Relaxed surfaces of Ta3GaGe5 (C2)

Miller indices refer to the conventional cell with roughly a = 4.9 Å, b = 8.5 Å, c = 6.8 Å, beta = 90.1°. A slab's termination, or an adsorbate's site, needn't be the most stable one. Unless it was free, the lattice is the bulk crystal's, which may come from another functional.

A (201) slab (4 Ga, 20 Ge and 12 Ta atoms), relaxed in RPBE:
36
Lattice="8.5026 0 0 -4.0494 7.4763 0 0 0 22.7742" pbc="T T F"
Ge 0.614 5.654 7.379
Ge 6.063 0.768 7.519
Ga 3.389 1.038 7.616
Ta -0.896 3.093 7.821
Ge 5.007 3.949 7.82
Ge 0.194 0.58 7.954
Ge 1.687 3.226 8.042
Ta -1.952 6.115 7.955
Ta 3.102 5.749 8.346
Ge 6.049 2.212 9.822
Ge -0.861 4.838 9.933
Ta 0.637 7.249 9.909
Ta 3.474 2.919 10.01
Ge 2.054 0.461 10.076
Ga 5.055 5.412 10.267
Ta 0.191 2.438 10.432
Ge 3.323 7.403 10.532
Ge 1.755 4.899 10.605
Ge 4.59 1.584 12.242
Ge -0.914 6.489 12.169
Ta 6.169 3.941 12.342
Ga 2.015 2.159 12.507
Ge 3.544 4.638 12.699
Ge 0.278 4.159 12.841
Ta -3.474 7.057 12.764
Ta 1.685 6.625 12.865
Ge 7.23 1.509 12.952
Ta 3.241 0.601 14.428
Ge -2.353 5.633 14.733
Ge 4.534 3.059 14.82
Ta 1.921 3.809 14.819
Ge 0.751 1.42 14.954
Ta -1.239 3.297 14.953
Ga 3.415 6.086 15.158
Ge 5.954 0.833 15.255
Ge 0.294 5.845 15.395

A (201) slab with H added as an adsorbate (4 Ga, 20 Ge, 1 H and 12 Ta atoms), relaxed in RPBE with the first 18 atoms held:
37
Lattice="8.5026 0 0 -4.0494 7.4763 0 0 0 22.7742" pbc="T T F"
Ge 0.614 5.654 6.129
Ge 6.063 0.768 6.269
Ga 3.389 1.038 6.366
Ta -0.896 3.093 6.571
Ge 5.007 3.949 6.57
Ge 0.194 0.58 6.704
Ta -1.952 6.115 6.705
Ge 1.687 3.226 6.792
Ta 3.102 5.749 7.096
Ge 6.049 2.212 8.572
Ge -0.861 4.838 8.683
Ta 0.637 7.249 8.659
Ge 2.054 0.461 8.826
Ta 3.474 2.919 8.76
Ga 5.055 5.412 9.017
Ta 0.191 2.438 9.182
Ge 3.323 7.403 9.282
Ge 1.755 4.899 9.355
Ge -0.906 6.485 10.91
Ge 4.592 1.579 10.992
Ta 6.177 3.936 11.082
Ga 2.007 2.156 11.256
Ge 3.554 4.623 11.438
Ta -3.455 7.07 11.489
Ge 0.283 4.157 11.596
Ta 1.686 6.613 11.642
Ge 7.224 1.499 11.72
Ta 3.212 0.605 13.166
Ge 4.54 3.031 13.524
Ge -2.385 5.616 13.474
Ta 1.936 3.85 13.596
Ta -1.249 3.295 13.694
Ge 0.762 1.442 13.75
Ga 3.449 6.269 13.799
Ge 5.888 0.833 14.041
Ge 0.221 5.844 14.111
H 2.872 4.908 14.878

A (201) slab with H added as an adsorbate (4 Ga, 20 Ge, 1 H and 12 Ta atoms), relaxed in RPBE with the first 18 atoms held:
37
Lattice="8.5026 0 0 -4.0494 7.4763 0 0 0 22.7742" pbc="T T F"
Ge 0.614 5.654 6.129
Ge 6.063 0.768 6.269
Ga 3.389 1.038 6.366
Ta -0.896 3.093 6.571
Ge 5.007 3.949 6.57
Ge 0.194 0.58 6.704
Ta -1.952 6.115 6.705
Ge 1.687 3.226 6.792
Ta 3.102 5.749 7.096
Ge 6.049 2.212 8.572
Ge -0.861 4.838 8.683
Ta 0.637 7.249 8.659
Ge 2.054 0.461 8.826
Ta 3.474 2.919 8.76
Ga 5.055 5.412 9.017
Ta 0.191 2.438 9.182
Ge 3.323 7.403 9.282
Ge 1.755 4.899 9.355
Ge -0.905 6.505 10.919
Ge 4.596 1.587 10.987
Ta 6.168 3.96 11.114
Ga 2.009 2.172 11.267
Ge 3.547 4.634 11.416
Ta -3.484 7.02 11.475
Ge 0.271 4.178 11.631
Ta 1.714 6.637 11.581
Ge 7.25 1.522 11.681
Ta 3.248 0.624 13.161
Ge 4.522 3.072 13.534
Ge -2.278 5.644 13.522
Ge 0.747 1.279 13.641
Ta 1.803 3.796 13.674
Ta -1.199 3.251 13.765
Ga 3.469 6.047 13.866
Ge 5.984 0.845 14.025
Ge 0.468 6.04 14.179
H 0.349 3.554 14.923

A (201) slab with H added as an adsorbate (4 Ga, 20 Ge, 1 H and 12 Ta atoms), relaxed in RPBE with the first 18 atoms held:
37
Lattice="8.5026 0 0 -4.0494 7.4763 0 0 0 22.7742" pbc="T T F"
Ge 0.614 5.654 6.129
Ge 6.063 0.768 6.269
Ga 3.389 1.038 6.366
Ta -0.896 3.093 6.571
Ge 5.007 3.949 6.57
Ge 0.194 0.58 6.704
Ta -1.952 6.115 6.705
Ge 1.687 3.226 6.792
Ta 3.102 5.749 7.096
Ge 6.049 2.212 8.572
Ge -0.861 4.838 8.683
Ta 0.637 7.249 8.659
Ge 2.054 0.461 8.826
Ta 3.474 2.919 8.76
Ga 5.055 5.412 9.017
Ta 0.191 2.438 9.182
Ge 3.323 7.403 9.282
Ge 1.755 4.899 9.355
Ge -0.907 6.482 10.921
Ge 4.602 1.57 10.988
Ta 6.159 3.928 11.019
Ga 2.009 2.151 11.266
Ge 3.559 4.619 11.426
Ta -3.468 7.058 11.508
Ge 0.251 4.163 11.63
Ta 1.697 6.613 11.613
Ge 7.244 1.535 11.723
Ta 3.265 0.589 13.178
Ge -2.31 5.588 13.424
Ge 4.569 3.052 13.514
Ta 1.94 3.802 13.565
Ge 0.78 1.39 13.725
Ta -1.205 3.256 13.889
Ga 3.464 6.086 13.855
Ge 5.947 0.814 14.009
Ge 0.338 5.85 14.167
H -1.803 3.46 15.577

A (201) slab with N added as an adsorbate (4 Ga, 20 Ge, 1 N and 12 Ta atoms), relaxed in RPBE with the first 18 atoms held:
37
Lattice="8.5026 0 0 -4.0494 7.4763 0 0 0 22.7742" pbc="T T F"
Ge 0.614 5.654 6.129
Ge 6.063 0.768 6.269
Ga 3.389 1.038 6.366
Ta -0.896 3.093 6.571
Ge 5.007 3.949 6.57
Ge 0.194 0.58 6.704
Ta -1.952 6.115 6.705
Ge 1.687 3.226 6.792
Ta 3.102 5.749 7.096
Ge 6.049 2.212 8.572
Ge -0.861 4.838 8.683
Ta 0.637 7.249 8.659
Ge 2.054 0.461 8.826
Ta 3.474 2.919 8.76
Ga 5.055 5.412 9.017
Ta 0.191 2.438 9.182
Ge 3.323 7.403 9.282
Ge 1.755 4.899 9.355
Ge -0.909 6.493 10.927
Ge 4.601 1.565 10.992
Ta 6.165 3.939 11.082
Ga 2.016 2.135 11.248
Ge 3.57 4.619 11.395
Ta -3.493 7.055 11.434
Ge 0.278 4.125 11.586
Ta 1.691 6.593 11.643
Ge 7.226 1.513 11.732
Ta 3.243 0.66 13.188
Ge -2.361 5.669 13.443
Ge 0.735 1.288 13.646
Ge 4.553 3.107 13.627
Ta 1.877 3.808 13.632
Ta -1.164 3.346 13.804
Ga 3.49 6.12 13.832
Ge 5.979 0.893 14.081
Ge 0.337 6.079 14.214
N 0.361 4.241 14.871

A (201) slab with N added as an adsorbate (4 Ga, 20 Ge, 1 N and 12 Ta atoms), relaxed in RPBE with the first 18 atoms held:
37
Lattice="8.5026 0 0 -4.0494 7.4763 0 0 0 22.7742" pbc="T T F"
Ge 0.614 5.654 6.129
Ge 6.063 0.768 6.269
Ga 3.389 1.038 6.366
Ta -0.896 3.093 6.571
Ge 5.007 3.949 6.57
Ge 0.194 0.58 6.704
Ta -1.952 6.115 6.705
Ge 1.687 3.226 6.792
Ta 3.102 5.749 7.096
Ge 6.049 2.212 8.572
Ge -0.861 4.838 8.683
Ta 0.637 7.249 8.659
Ge 2.054 0.461 8.826
Ta 3.474 2.919 8.76
Ga 5.055 5.412 9.017
Ta 0.191 2.438 9.182
Ge 3.323 7.403 9.282
Ge 1.755 4.899 9.355
Ge -0.92 6.481 10.901
Ge 4.583 1.571 10.989
Ta 6.181 3.951 11.089
Ga 2 2.147 11.267
Ge 3.555 4.669 11.416
Ta -3.473 7.093 11.529
Ge 7.214 1.541 11.645
Ge 0.297 4.164 11.62
Ta 1.707 6.635 11.604
Ta 3.146 0.675 13.315
Ge 4.64 3.194 13.42
Ge -2.334 5.663 13.462
Ta -1.254 3.332 13.708
Ta 1.942 3.642 13.667
Ge 0.335 1.216 13.881
Ge 5.805 0.836 14.021
Ga 3.325 6.063 13.97
Ge 0.298 5.801 14.081
N 2.183 1.854 14.567

A (201) slab with N added as an adsorbate (4 Ga, 20 Ge, 1 N and 12 Ta atoms), relaxed in RPBE with the first 18 atoms held:
37
Lattice="8.5026 0 0 -4.0494 7.4763 0 0 0 22.7742" pbc="T T F"
Ge 0.614 5.654 6.129
Ge 6.063 0.768 6.269
Ga 3.389 1.038 6.366
Ta -0.896 3.093 6.571
Ge 5.007 3.949 6.57
Ge 0.194 0.58 6.704
Ta -1.952 6.115 6.705
Ge 1.687 3.226 6.792
Ta 3.102 5.749 7.096
Ge 6.049 2.212 8.572
Ge -0.861 4.838 8.683
Ta 0.637 7.249 8.659
Ge 2.054 0.461 8.826
Ta 3.474 2.919 8.76
Ga 5.055 5.412 9.017
Ta 0.191 2.438 9.182
Ge 3.323 7.403 9.282
Ge 1.755 4.899 9.355
Ge -0.908 6.498 10.904
Ge 4.613 1.59 10.99
Ta 6.154 3.953 11.047
Ga 1.956 2.109 11.353
Ge 3.559 4.636 11.403
Ta -3.491 7.035 11.442
Ge 0.269 4.153 11.628
Ta 1.713 6.628 11.584
Ge 7.261 1.516 11.765
Ta 3.289 0.59 13.183
Ge -2.251 5.62 13.429
Ge 4.545 3.118 13.548
Ta 1.851 3.79 13.693
Ta -1.163 3.266 13.786
Ga 3.502 6.178 13.931
Ge 0.842 0.859 14.129
Ge 5.879 0.884 14.108
Ge 0.45 5.975 14.127
N 0.513 2.788 14.748
